Relaxed structures from a DFT study of an O vacancy in amorphous In-Ga-Zn oxide (In:Ga:Zn = 1:2:1)

They can include metastable forms and reference structures, such as a clean host or a free molecule. Learned potentials proposed many of the starting structures, and made any amorphous part.

A periodic cell (Ga36In18O98Zn18, charge +2), relaxed in HSE06:
170
Lattice="13.0268 0 0 0 13.0268 0 0 0 13.0268" pbc="T T T"
Ga 3.377 8.29 0.035
O 12.838 3.87 0.176
O 8.567 12.86 0.178
Ga 1.427 2.964 0.369
O 8.213 5.355 0.526
O 7.004 2.522 0.596
Ga 10.734 8.05 0.553
O 4.783 9.27 0.569
O 10.275 9.858 0.569
Ga 8.602 1.544 0.685
Ga 12.043 10.367 0.778
Ga 11.314 3.103 0.93
O 12.526 8.491 0.92
O 0.341 11.738 0.856
Ga 13.003 0.528 0.962
Ga 7.966 8.073 1.122
Zn 8.886 11.149 1.116
Ga 1.454 6.034 1.196
O 2.29 4.377 1.346
O 1.574 1.409 1.377
O 4.207 2.386 1.414
O 7.326 9.816 1.394
O 2.913 7.165 1.524
O 11.702 1.547 1.84
O 9.576 7.335 1.842
Ga 9.198 5.48 2.045
O 10.724 4.494 2.102
O 6.639 7.298 2.092
Ga 3.812 4.022 2.305
Zn 5.647 9.016 2.31
In 3.362 0.632 2.415
O 5.588 4.456 2.355
O 0.293 6.261 2.535
O 8.496 1.694 2.555
In 6.404 2.345 2.619
O 12.111 10.318 2.756
O 3.043 11.679 2.823
O 9.71 11.895 2.846
O 5.439 0.442 2.94
In 1.079 11.101 2.913
Zn 12.752 8.226 2.956
Ga 6.456 5.854 3.172
Ga 2.774 7.85 3.231
O 1.446 9.079 3.308
O 8.183 5.217 3.597
O 4.278 8.794 3.553
Ga 9.087 0.384 3.672
Zn 12 1.565 3.726
In 11.932 5.233 3.671
O 12.963 12.79 3.72
Ga 11.296 11.637 3.798
O 12.66 3.335 4.134
O 3.275 3.985 4.09
O 2.727 1.36 4.272
Zn 1.56 3.15 4.482
Ga 5.972 12.588 4.453
O 12.092 7.173 4.578
In 3.492 10.35 4.621
O 10.652 0.502 4.721
O 6.085 2.739 4.651
O 5.603 6.333 4.681
O 2.406 6.837 4.743
O 7.691 0.162 4.823
O 5.527 10.886 4.832
Zn 4.26 2.349 5.129
Zn 3.829 5.541 5.105
O 1.657 11.157 5.174
In 1.363 0.187 5.44
Ga 8.69 4.628 5.361
O 10.506 5.072 5.411
O 11.313 10.966 5.524
Ga 0.729 6.968 5.552
O 8.635 2.835 5.667
Ga 7.133 1.71 5.821
O 5.456 0.499 5.997
O 0.929 2.221 6.102
Zn 12.178 3.611 6.118
Zn 10.879 6.927 6.138
O 0.467 5.238 6.15
Ga 6.179 6.451 6.425
O 3.749 9.194 6.424
Ga 11.223 0.021 6.489
O 0.414 8.434 6.566
In 6.024 9.918 6.628
O 7.648 5.398 6.734
In 0.218 10.455 6.66
O 9.569 8.217 6.858
In 9.937 10.232 6.916
O 12.963 12.578 6.945
O 4.482 5.756 6.976
O 7.864 10.851 6.995
O 11.227 1.825 7.072
O 3.948 2.437 7.078
Zn 3.338 7.373 7.233
O 2.61 0.235 7.316
Zn 9.366 2.377 7.416
O 6.314 8.018 7.352
Ga 4.409 0.599 7.462
Ga 2.083 2.197 7.53
O 7.685 1.186 7.604
O 10.014 12.265 7.633
Ga 8.194 12.445 7.902
O 12.276 3.984 8.118
Ga 0.826 5.076 8.06
O 1.682 6.723 8.088
Ga 3.369 9.914 8.133
O 4.927 10.922 8.131
O 11.393 6.759 8.178
O 11.731 9.851 8.2
O 2.214 3.858 8.279
Zn 4.302 4.202 8.254
O 1.708 10.601 8.267
Zn 12.979 8.044 8.46
Ga 12.256 2.198 8.605
Ga 9.86 7.757 8.63
O 9.261 3.7 8.768
O 0.925 1.607 8.946
O 6.043 3.474 8.894
Zn 10.76 5.026 8.908
In 1.373 12.548 8.946
In 7.511 4.938 8.996
O 3.715 8.311 9.042
O 4.926 0.46 9.179
Zn 5.665 7.965 9.29
O 8.947 6.457 9.522
O 7.63 12.205 9.62
Zn 6.038 11.105 9.688
In 6.524 1.685 9.769
O 9.711 9.173 9.851
O 11.176 1.727 9.978
O 3.613 5.1 9.989
O 6.202 6.277 10.041
O 0.776 5.149 10.11
In 2.31 6.91 10.132
In 11.409 10.531 10.145
O 12.85 12.089 10.198
Zn 2.158 3.782 10.306
O 0.535 8.03 10.328
O 6.517 9.285 10.444
In 9.612 2.883 10.796
O 2.457 12.422 10.808
Ga 4.156 0.005 10.888
O 8.184 1.369 10.931
O 10.767 4.653 10.875
Ga 11.789 0.337 11.015
Ga 8.286 9.2 10.992
O 10.37 12.165 11.026
Ga 4.872 5.715 11.14
O 7.96 4.295 11.158
Ga 8.567 12.522 11.305
O 5.224 11.671 11.393
O 5.025 1.514 11.505
In 9.177 6.034 11.602
In 12.494 5.41 11.682
O 3.768 7.102 11.72
Zn 1.308 11.184 11.832
O 12.512 10.077 11.906
O 8.087 10.763 11.938
O 2.578 2.93 11.974
O 11 6.869 12.245
Ga 0.446 8.422 12.15
O 12.66 1.145 12.343
O 8.343 7.892 12.327
O 5.279 4.401 12.405
O 2.002 9.385 12.523
In 6.136 10.296 12.54
Ga 4.34 2.774 12.576
O 0.96 6.587 12.559
Ga 7.09 4.125 12.778
O 9.863 2.659 12.941

A periodic cell (Ga36In18O98Zn18, charge +2), relaxed in r2SCAN:
170
Lattice="13.0268 0 0 0 13.0268 0 0 0 13.0268" pbc="T T T"
O 12.857 3.822 0.077
Ga 3.387 8.16 0.088
Ga 11.934 11.147 0.077
O 8.472 12.972 0.119
Ga 10.381 8.387 0.279
Ga 1.465 2.995 0.468
O 8.161 5.526 0.497
O 4.831 9.136 0.632
O 10.456 10.194 0.582
O 7.036 2.575 0.68
Ga 8.642 1.598 0.771
O 0.557 11.61 0.946
Ga 11.314 3.251 0.966
Zn 8.81 11.309 1.056
O 1.662 1.308 1.171
Ga 1.488 6.021 1.216
Ga 0.042 0.423 1.41
O 4.246 2.393 1.538
O 2.203 4.328 1.591
O 3.026 7.024 1.585
O 7.427 9.952 1.635
O 11.873 1.805 1.898
O 9.732 7.548 1.867
O 10.672 4.671 2.029
Ga 9.16 5.731 2.009
In 3.4 0.501 2.434
O 0.126 6.362 2.358
Zn 5.694 8.984 2.351
Ga 3.795 3.993 2.476
O 5.562 4.541 2.463
O 8.554 1.711 2.62
O 6.99 7.503 2.644
Ga 8.398 8.688 2.647
In 6.41 2.309 2.69
O 3.018 11.519 2.717
O 9.778 12.004 2.703
O 12.118 9.914 2.82
O 5.529 0.359 2.923
In 0.963 10.965 2.931
Zn 12.769 8.14 3.11
O 0.239 0.003 3.35
Ga 6.501 5.878 3.316
Ga 2.87 7.736 3.285
O 1.53 8.952 3.328
O 8.254 5.219 3.618
In 11.896 5.219 3.642
O 4.359 8.683 3.63
Ga 10.666 10.662 3.589
Ga 9.227 0.407 3.726
Zn 12.058 1.577 3.8
O 9.259 9.483 4.057
O 12.596 3.392 4.295
O 3.265 3.877 4.27
O 3.005 1.058 4.372
In 3.45 10.328 4.501
Ga 6.04 12.536 4.467
O 6.098 2.662 4.728
O 2.435 6.625 4.696
O 12.19 7.034 4.706
O 7.783 0.11 4.84
O 10.653 0.77 4.841
O 5.605 6.278 4.816
O 5.496 10.844 4.775
Zn 1.446 3.633 4.939
O 1.584 11.117 5.086
Zn 4.263 2.246 5.21
Zn 3.902 5.431 5.235
In 1.385 0.19 5.349
Ga 8.691 4.581 5.392
O 11.134 11.016 5.376
O 10.517 4.976 5.484
Ga 0.843 6.859 5.641
O 8.621 2.815 5.813
Ga 7.165 1.618 5.891
O 5.592 0.343 6.115
O 1.002 2.162 6.137
Zn 11.956 3.55 6.218
O 0.633 5.081 6.178
Zn 10.894 6.819 6.171
In 9.503 10.028 6.232
O 3.713 9.177 6.419
Ga 11.171 12.93 6.417
Ga 6.2 6.46 6.532
O 0.705 8.409 6.54
In 0.171 10.404 6.547
In 5.845 9.881 6.607
O 9.502 8.055 6.742
O 7.67 5.387 6.772
O 12.931 12.512 6.782
O 7.694 10.835 6.908
O 4.515 5.736 7.102
O 4.017 2.283 7.164
O 11.197 1.647 7.338
Zn 3.342 7.345 7.283
O 2.595 0.107 7.365
O 6.314 8.035 7.443
Ga 4.416 0.371 7.503
Zn 9.383 2.323 7.544
Ga 2.148 2.079 7.582
O 9.994 12.016 7.626
O 7.747 1.106 7.688
Ga 8.171 12.324 7.927
O 11.786 9.638 7.969
Ga 0.864 4.968 8.135
O 1.723 6.619 8.113
Ga 3.272 9.891 8.135
O 4.799 10.988 8.131
O 12.265 3.917 8.167
O 11.447 6.77 8.159
O 2.285 3.777 8.313
Zn 4.314 4.113 8.278
O 1.606 10.544 8.309
Zn 0.039 8.084 8.416
Ga 9.916 7.848 8.527
Ga 12.304 2.111 8.773
O 6.08 3.482 8.887
O 9.365 3.721 8.866
In 7.559 4.933 8.946
O 1.017 1.588 9.047
Zn 10.822 5.102 9.002
In 1.369 12.483 9.039
O 3.725 8.313 9.062
O 4.867 0.429 9.274
In 11.062 10.966 9.327
O 8.994 6.501 9.41
Zn 5.662 7.936 9.37
O 9.592 9.379 9.531
O 7.516 12.105 9.63
In 6.5 1.664 9.734
Zn 5.89 11.046 9.725
O 12.481 12.443 9.748
O 3.673 5.055 10.032
O 0.776 5.045 10.13
O 6.339 6.286 10.163
In 2.364 6.827 10.192
O 0.598 7.93 10.259
O 11.431 1.984 10.415
Zn 2.2 3.716 10.351
O 6.547 9.255 10.516
O 8.22 1.405 10.818
O 10.159 12.152 10.822
In 9.633 2.99 10.892
Ga 8.372 9.358 10.871
O 2.403 12.393 10.953
Ga 4.144 12.997 10.997
Ga 11.578 0.284 11.094
O 10.715 5.005 11.093
O 7.929 4.282 11.194
Ga 4.941 5.673 11.176
Ga 8.423 12.578 11.287
In 8.93 6.133 11.501
O 5.128 11.541 11.471
O 5.046 1.461 11.62
In 12.592 5.564 11.748
O 3.92 7.141 11.691
O 12.736 10.308 11.688
Ga 0.332 8.535 11.953
O 8.076 10.784 12.014
O 2.633 3.009 12.073
O 8.964 8.086 12.111
Zn 1.618 11.103 12.179
O 5.297 4.394 12.482
O 1.252 6.499 12.508
O 11.841 7.577 12.583
In 6.173 10.165 12.593
Ga 4.38 2.752 12.684
O 1.954 9.226 12.665
Ga 7.103 4.168 12.864
O 11.873 13.024 12.87
O 9.879 2.713 12.992

A periodic cell (Ga36In18O98Zn18, charge +2), relaxed in HSE06:
170
Lattice="13.0268 0 0 0 13.0268 0 0 0 13.0268" pbc="T T T"
O 12.856 3.815 0.083
Ga 3.397 8.137 0.088
Ga 11.952 11.142 0.089
O 8.474 12.975 0.095
Ga 10.395 8.383 0.268
Ga 1.467 2.999 0.479
O 8.178 5.515 0.492
O 4.852 9.109 0.599
O 10.476 10.185 0.589
O 7.036 2.583 0.676
Ga 8.632 1.596 0.754
Ga 11.312 3.245 0.966
Zn 8.814 11.306 1.032
O 0.552 11.616 0.983
O 1.663 1.316 1.186
Ga 1.484 6.026 1.238
Ga 0.05 0.422 1.419
O 4.242 2.392 1.535
O 2.207 4.334 1.592
O 3.018 7.032 1.602
O 7.425 9.94 1.604
O 9.723 7.541 1.845
O 11.872 1.797 1.887
O 10.681 4.666 2.039
Ga 9.169 5.722 2.004
Zn 5.678 8.957 2.328
In 3.384 0.502 2.448
O 0.128 6.361 2.383
Ga 3.797 3.989 2.474
O 5.556 4.542 2.456
O 8.53 1.692 2.599
O 6.98 7.493 2.626
Ga 8.386 8.674 2.61
In 6.4 2.287 2.673
O 2.999 11.532 2.737
O 9.747 11.996 2.696
O 5.506 0.355 2.92
O 12.114 9.927 2.868
In 0.952 10.975 2.959
Zn 12.77 8.147 3.146
Ga 6.504 5.87 3.304
Ga 2.859 7.756 3.294
O 1.523 8.968 3.334
O 0.245 0.016 3.365
O 8.258 5.23 3.613
O 4.344 8.71 3.621
Ga 10.637 10.664 3.583
Ga 9.206 0.4 3.713
In 11.898 5.221 3.651
Zn 12.046 1.585 3.792
O 9.236 9.465 4.025
O 12.59 3.401 4.297
O 3.262 3.885 4.263
O 2.999 1.055 4.378
In 3.45 10.342 4.505
Ga 6.015 12.554 4.474
O 6.093 2.645 4.698
O 2.439 6.65 4.714
O 12.202 7.02 4.723
O 7.76 0.118 4.825
O 10.628 0.78 4.818
O 5.619 6.276 4.806
O 5.474 10.868 4.804
Zn 1.44 3.634 4.945
O 1.596 11.122 5.105
Zn 4.257 2.254 5.203
Zn 3.907 5.446 5.214
In 1.382 0.191 5.352
Ga 8.689 4.594 5.391
O 11.03 11.044 5.374
O 10.51 4.984 5.482
Ga 0.849 6.856 5.667
O 8.599 2.835 5.817
Ga 7.162 1.625 5.878
O 5.576 0.368 6.116
O 1.008 2.155 6.131
Zn 11.946 3.54 6.22
O 0.643 5.077 6.188
Zn 10.9 6.821 6.18
In 9.434 10.006 6.169
O 3.711 9.192 6.427
Ga 11.147 12.911 6.378
Ga 6.199 6.462 6.524
O 0.7 8.407 6.558
In 5.834 9.891 6.614
In 0.229 10.411 6.601
O 9.511 8.069 6.744
O 12.907 12.501 6.731
O 7.667 5.395 6.775
O 7.687 10.845 6.893
O 4.517 5.74 7.085
O 3.999 2.309 7.158
O 11.196 1.662 7.304
Zn 3.346 7.349 7.281
O 2.597 0.126 7.399
O 6.311 8.044 7.418
Ga 4.412 0.433 7.509
Zn 9.372 2.32 7.539
Ga 2.126 2.076 7.588
O 9.987 12.061 7.637
O 7.738 1.106 7.67
Ga 8.166 12.332 7.915
O 11.832 9.668 7.987
Ga 0.869 4.958 8.143
O 1.725 6.606 8.11
O 12.267 3.919 8.173
O 11.431 6.78 8.17
Ga 3.295 9.885 8.151
O 4.829 10.944 8.167
O 2.272 3.757 8.34
Zn 4.31 4.125 8.274
O 1.649 10.576 8.322
Zn 0.023 8.087 8.44
Ga 9.898 7.845 8.528
Ga 12.282 2.106 8.756
O 6.085 3.487 8.892
O 9.362 3.718 8.873
In 7.565 4.929 8.947
O 0.984 1.571 9.036
Zn 10.826 5.099 9.012
O 3.733 8.299 9.061
In 1.391 12.49 9.085
O 4.892 0.428 9.271
In 11.032 10.998 9.275
O 8.99 6.496 9.418
Zn 5.683 7.936 9.357
O 9.598 9.379 9.522
O 7.542 12.091 9.62
In 6.492 1.685 9.746
Zn 5.923 11.037 9.745
O 12.501 12.403 9.764
O 3.67 5.054 10.025
O 0.774 5.058 10.142
O 6.324 6.269 10.134
In 2.374 6.829 10.172
O 0.634 7.937 10.269
O 11.407 1.955 10.392
Zn 2.196 3.734 10.372
O 6.567 9.239 10.528
O 8.213 1.405 10.799
O 10.168 12.149 10.807
In 9.631 2.979 10.888
Ga 8.391 9.352 10.87
O 2.434 12.386 10.972
Ga 4.171 12.989 10.999
Ga 11.593 0.266 11.086
O 10.729 5 11.098
O 7.945 4.288 11.196
Ga 4.94 5.666 11.162
Ga 8.435 12.576 11.268
In 8.958 6.12 11.502
O 5.167 11.551 11.489
O 5.038 1.474 11.607
O 3.903 7.109 11.693
O 12.778 10.291 11.737
In 12.6 5.556 11.76
Ga 0.357 8.515 11.969
O 8.087 10.777 12.004
O 2.633 3.01 12.087
O 8.994 8.072 12.091
Zn 1.63 11.084 12.198
O 5.306 4.389 12.465
O 1.234 6.501 12.537
O 11.849 7.569 12.576
In 6.192 10.155 12.59
Ga 4.38 2.755 12.686
O 1.978 9.208 12.675
Ga 7.107 4.173 12.857
O 11.899 13.012 12.858
O 9.879 2.709 12.988

A periodic cell (Ga36In18O98Zn18, charge +2), relaxed in r2SCAN:
170
Lattice="13.0268 0 0 0 13.0268 0 0 0 13.0268" pbc="T T T"
O 12.818 3.804 0.127
O 8.466 12.911 0.164
Ga 1.411 2.924 0.395
O 8.214 5.326 0.508
O 4.757 9.204 0.546
O 6.919 2.586 0.586
Ga 8.517 1.6 0.663
Ga 11.71 10.137 0.832
O 0.152 11.633 0.769
Ga 12.963 0.46 0.944
Ga 11.283 3.044 0.895
O 9.929 9.758 1.022
Ga 1.363 6.038 1.109
Ga 11.473 7.068 1.085
O 12.614 8.508 1.117
Ga 8.521 8.419 1.161
Zn 8.79 11.325 1.22
O 1.575 1.325 1.33
O 2.164 4.396 1.438
O 7.284 9.947 1.384
O 4.177 2.474 1.461
O 2.754 7.208 1.46
O 11.711 1.524 1.84
O 12.798 6.088 2.044
O 9.854 7.115 1.981
O 10.601 4.316 2.129
Ga 9.108 5.39 2.067
O 7.089 7.461 2.175
Zn 5.776 8.941 2.24
In 3.395 0.623 2.403
Ga 3.732 4.084 2.371
O 5.492 4.631 2.395
O 8.467 1.823 2.538
In 6.367 2.464 2.647
O 3.025 11.632 2.681
O 12.039 10.354 2.833
In 1.038 11.129 2.786
O 5.491 0.48 2.897
O 9.707 12.075 2.853
Ga 6.504 6.021 3.125
Ga 2.78 7.893 3.164
Zn 12.643 8.503 3.244
O 4.317 8.784 3.443
O 1.455 9.126 3.373
O 8.111 5.123 3.619
Ga 9.104 0.565 3.696
Zn 12.104 1.605 3.709
In 11.779 5.174 3.651
O 12.974 12.816 3.669
Ga 11.268 11.759 3.806
O 12.593 3.373 4.236
O 3.218 4 4.173
O 2.888 1.191 4.316
Ga 5.995 12.616 4.417
O 12.184 7.083 4.51
In 3.482 10.368 4.503
O 2.374 6.764 4.585
O 10.694 0.601 4.731
O 6.024 2.785 4.697
O 5.644 6.464 4.662
O 7.707 0.223 4.821
O 5.519 10.906 4.766
Zn 1.442 3.656 4.892
Zn 3.919 5.594 5.036
Zn 4.192 2.348 5.149
O 1.656 11.185 5.14
In 1.396 0.223 5.415
Ga 8.636 4.618 5.379
O 10.474 5.082 5.448
O 11.291 11.061 5.537
Ga 0.817 6.946 5.595
O 8.621 2.819 5.663
Ga 7.075 1.725 5.846
O 5.51 0.441 6.032
O 0.988 2.217 6.122
Zn 11.918 3.593 6.135
O 0.591 5.149 6.056
Zn 10.926 6.984 6.097
Ga 6.208 6.501 6.417
O 3.728 9.188 6.356
Ga 11.222 0.039 6.493
O 0.263 8.44 6.468
In 6.003 9.955 6.576
In 0.222 10.501 6.616
O 7.653 5.43 6.755
O 9.57 8.235 6.773
O 4.509 5.759 6.935
In 9.92 10.27 6.935
O 7.846 10.88 6.975
O 12.968 12.622 6.975
O 11.209 1.861 7.08
O 3.983 2.379 7.111
Zn 3.406 7.37 7.217
O 2.606 0.183 7.365
Zn 9.329 2.349 7.426
O 6.316 8.064 7.357
Ga 4.419 0.501 7.47
O 7.652 1.22 7.633
Ga 2.122 2.129 7.572
O 9.991 12.319 7.655
O 1.656 6.737 7.934
Ga 8.159 12.467 7.901
Ga 0.862 5.044 8.021
O 12.28 4.013 8.078
O 11.373 6.773 8.114
Ga 3.345 9.936 8.063
O 4.888 10.978 8.084
Zn 4.321 4.182 8.209
O 11.731 9.899 8.177
O 2.244 3.829 8.266
O 1.668 10.569 8.253
Zn 12.913 8.11 8.401
Ga 12.276 2.216 8.601
Ga 9.799 7.753 8.557
O 9.249 3.714 8.725
O 6.031 3.5 8.897
Zn 10.722 5.053 8.854
O 0.922 1.59 8.989
In 7.5 4.966 9.026
O 3.702 8.332 8.988
In 1.347 12.511 8.999
O 4.896 0.458 9.211
Zn 5.657 8.003 9.279
O 8.967 6.469 9.535
O 7.561 12.241 9.608
In 6.506 1.683 9.748
O 9.614 9.215 9.713
Zn 5.987 11.109 9.688
O 3.621 5.171 9.913
O 11.192 1.7 9.958
O 0.832 5.172 10.03
O 6.202 6.333 10.054
In 2.275 6.964 10.055
O 0.506 8.102 10.231
In 11.328 10.493 10.152
Zn 2.238 3.81 10.296
O 6.49 9.304 10.432
O 12.902 11.955 10.392
In 9.602 2.878 10.754
O 10.76 4.638 10.788
Ga 4.151 0.024 10.933
O 8.162 1.384 10.931
O 2.442 12.469 10.858
Ga 11.778 0.311 11.027
Ga 8.272 9.181 10.978
O 10.335 12.184 10.991
O 7.971 4.325 11.13
Ga 4.838 5.785 11.121
Ga 8.522 12.527 11.293
O 5.21 11.667 11.411
O 5.012 1.548 11.537
In 12.531 5.273 11.589
In 9.22 6.076 11.666
O 3.685 7.149 11.681
O 8.112 10.767 11.893
Zn 1.236 11.293 11.926
O 2.582 3.028 12.009
O 12.074 9.807 11.988
Ga 0.332 8.444 12.069
O 12.655 1.142 12.335
O 8.398 7.92 12.335
O 5.247 4.471 12.388
O 11.129 6.647 12.4
O 0.906 6.625 12.463
O 1.872 9.452 12.456
Ga 4.352 2.823 12.612
In 6.151 10.292 12.571
Ga 7.06 4.171 12.723
O 9.84 2.628 12.891
Ga 3.282 8.367 13

A periodic cell (Ga36In18O98Zn18, charge +2), relaxed in HSE06:
170
Lattice="13.0268 0 0 0 13.0268 0 0 0 13.0268" pbc="T T T"
O 12.818 3.795 0.125
O 8.487 12.915 0.148
Ga 1.417 2.934 0.406
O 8.216 5.322 0.51
O 4.765 9.187 0.519
O 6.927 2.586 0.59
Ga 8.522 1.596 0.663
Ga 11.715 10.129 0.832
O 0.16 11.639 0.776
Ga 12.969 0.464 0.933
Ga 11.282 3.048 0.901
O 9.932 9.761 1.013
Ga 1.356 6.045 1.119
Ga 11.473 7.057 1.082
O 12.598 8.5 1.127
Ga 8.524 8.422 1.159
Zn 8.788 11.323 1.218
O 1.578 1.33 1.326
O 2.17 4.407 1.439
O 7.282 9.941 1.37
O 4.173 2.471 1.457
O 2.737 7.223 1.465
O 11.729 1.532 1.836
O 9.856 7.118 1.978
O 10.6 4.326 2.131
Ga 9.108 5.4 2.067
O 12.792 6.081 2.052
O 7.089 7.456 2.175
Zn 5.769 8.927 2.223
In 3.383 0.623 2.41
Ga 3.735 4.079 2.37
O 5.491 4.626 2.393
O 8.454 1.793 2.535
In 6.362 2.439 2.636
O 3.007 11.643 2.691
O 12.04 10.366 2.823
In 1.032 11.136 2.793
O 5.472 0.473 2.895
O 9.704 12.06 2.866
Ga 6.503 6.014 3.121
Ga 2.764 7.914 3.165
Zn 12.632 8.511 3.245
O 4.298 8.809 3.43
O 1.441 9.14 3.372
O 8.115 5.136 3.618
Ga 9.095 0.543 3.699
Zn 12.098 1.603 3.708
In 11.77 5.178 3.654
O 12.974 12.812 3.685
Ga 11.269 11.753 3.812
O 12.577 3.382 4.242
O 3.215 4.004 4.167
O 2.886 1.184 4.317
Ga 5.975 12.626 4.424
O 12.182 7.081 4.517
In 3.48 10.373 4.514
O 2.368 6.781 4.584
O 10.687 0.593 4.729
O 6.025 2.764 4.671
O 5.645 6.462 4.653
O 7.69 0.222 4.813
O 5.501 10.924 4.794
Zn 1.432 3.659 4.89
Zn 3.912 5.607 5.025
Zn 4.191 2.351 5.143
O 1.667 11.187 5.152
In 1.406 0.215 5.418
Ga 8.627 4.629 5.379
O 10.464 5.091 5.441
O 11.299 11.039 5.53
Ga 0.81 6.948 5.595
O 8.604 2.836 5.673
Ga 7.077 1.724 5.836
O 5.499 0.462 6.034
O 0.995 2.209 6.108
Zn 11.915 3.605 6.14
O 0.597 5.152 6.063
Zn 10.91 6.986 6.1
Ga 6.202 6.506 6.408
O 3.721 9.197 6.358
Ga 11.229 0.047 6.487
O 0.28 8.445 6.473
In 6.013 9.966 6.583
In 0.23 10.502 6.622
O 7.643 5.438 6.752
O 9.574 8.251 6.793
O 4.505 5.766 6.923
In 9.931 10.276 6.924
O 7.858 10.88 6.964
O 12.969 12.616 6.951
O 11.202 1.864 7.08
O 3.97 2.402 7.108
Zn 3.405 7.378 7.218
O 6.301 8.071 7.337
O 2.614 0.203 7.38
Zn 9.316 2.353 7.43
Ga 4.419 0.551 7.474
O 7.654 1.208 7.62
Ga 2.102 2.129 7.571
O 9.995 12.316 7.628
O 1.655 6.727 7.943
Ga 8.169 12.463 7.894
Ga 0.864 5.038 8.03
O 12.28 4.012 8.082
O 11.364 6.778 8.118
Ga 3.355 9.933 8.065
O 4.912 10.935 8.109
Zn 4.321 4.192 8.206
O 11.732 9.905 8.184
O 1.686 10.589 8.244
O 2.229 3.814 8.286
Zn 12.911 8.104 8.401
Ga 12.259 2.217 8.602
Ga 9.802 7.759 8.571
O 9.243 3.714 8.737
O 6.041 3.503 8.899
Zn 10.72 5.055 8.867
O 0.896 1.571 8.97
In 7.505 4.966 9.035
O 3.7 8.326 8.989
In 1.357 12.512 9.004
O 4.925 0.455 9.204
Zn 5.667 8.007 9.273
O 8.972 6.464 9.54
O 7.593 12.219 9.601
O 9.634 9.201 9.742
Zn 6.014 11.102 9.701
In 6.506 1.698 9.752
O 3.619 5.169 9.91
O 11.186 1.702 9.963
O 0.825 5.176 10.044
O 6.19 6.323 10.039
In 2.281 6.962 10.043
O 0.528 8.1 10.23
In 11.34 10.489 10.157
Zn 2.233 3.822 10.31
O 6.506 9.291 10.447
O 12.91 11.952 10.385
In 9.602 2.88 10.761
O 10.763 4.63 10.794
O 2.459 12.47 10.848
Ga 4.168 0.018 10.923
O 8.165 1.383 10.904
Ga 11.781 0.305 11.014
Ga 8.285 9.181 10.994
O 10.345 12.175 10.976
O 7.976 4.33 11.139
Ga 4.835 5.781 11.116
Ga 8.535 12.523 11.282
O 5.223 11.669 11.419
O 5.002 1.554 11.524
In 12.528 5.264 11.599
In 9.22 6.071 11.668
O 3.667 7.128 11.682
O 8.106 10.77 11.893
Zn 1.25 11.296 11.927
O 2.584 3.033 12.021
O 12.086 9.799 11.988
Ga 0.346 8.443 12.06
O 12.65 1.125 12.327
O 8.413 7.913 12.338
O 5.253 4.464 12.377
O 11.119 6.614 12.412
O 0.877 6.627 12.481
O 1.88 9.447 12.454
Ga 4.351 2.822 12.611
In 6.154 10.286 12.565
Ga 7.062 4.171 12.729
O 9.842 2.626 12.897
Ga 3.282 8.357 12.995
